Relaxed structures: I41/amd Sn(101) on Pm-3m HoTl(110)

4 cells of Sn(101) on 4 of HoTl(110), with [1-3-1] along [1-12]; the film is strained by +4.0% and −2.4% in the plane and −0.3% along its normal. The learned potential PET-MAD placed the film on the substrate, for up to three pairs of terminations. DFT then relaxed up to 6 Å on each side of the interface, with the rest of the substrate held and the rest of the film rigid, and the same atoms of each slab alone.

The strained slab of I41/amd Sn(101) alone (Sn40), relaxed in r2SCAN+rVV10:
40
Lattice="7.4621 5.2765 0 -7.4621 5.2765 0 0 0 25.6" pbc="T T F"
Sn 4.958 5.155 7.034
Sn -0.663 3.885 7.117
Sn -4.385 6.579 7.239
Sn 1.224 7.896 7.202
Sn -3.274 2.583 7.794
Sn 2.275 4.032 7.788
Sn -7.054 5.345 7.767
Sn -1.414 6.62 7.763
Sn -0.188 2.321 9.706
Sn -3.914 4.878 9.697
Sn 1.682 6.266 9.734
Sn -2.063 8.904 9.67
Sn 2.731 2.519 10.449
Sn -1.022 5.198 10.455
Sn 4.591 6.492 10.488
Sn 0.832 9.145 10.453
Sn 0.266 0.824 12.439
Sn -3.465 3.462 12.439
Sn 2.131 4.782 12.439
Sn -1.6 7.42 12.439
Sn -0.55 3.645 13.272
Sn 5.046 4.965 13.272
Sn -4.281 6.284 13.272
Sn 1.315 7.603 13.272
Sn 2.621 3.27 15.244
Sn -1.11 5.908 15.244
Sn 4.487 7.227 15.244
Sn 0.756 9.865 15.244
Sn -0.055 2.148 16.069
Sn -3.785 4.786 16.069
Sn 1.811 6.106 16.069
Sn -1.92 8.744 16.069
Sn -0.703 4.499 17.96
Sn 4.893 5.819 17.96
Sn -4.434 7.138 17.96
Sn 1.162 8.457 17.96
Sn 0.363 0.653 18.698
Sn -3.368 3.292 18.698
Sn 2.229 4.611 18.698
Sn -1.502 7.249 18.698
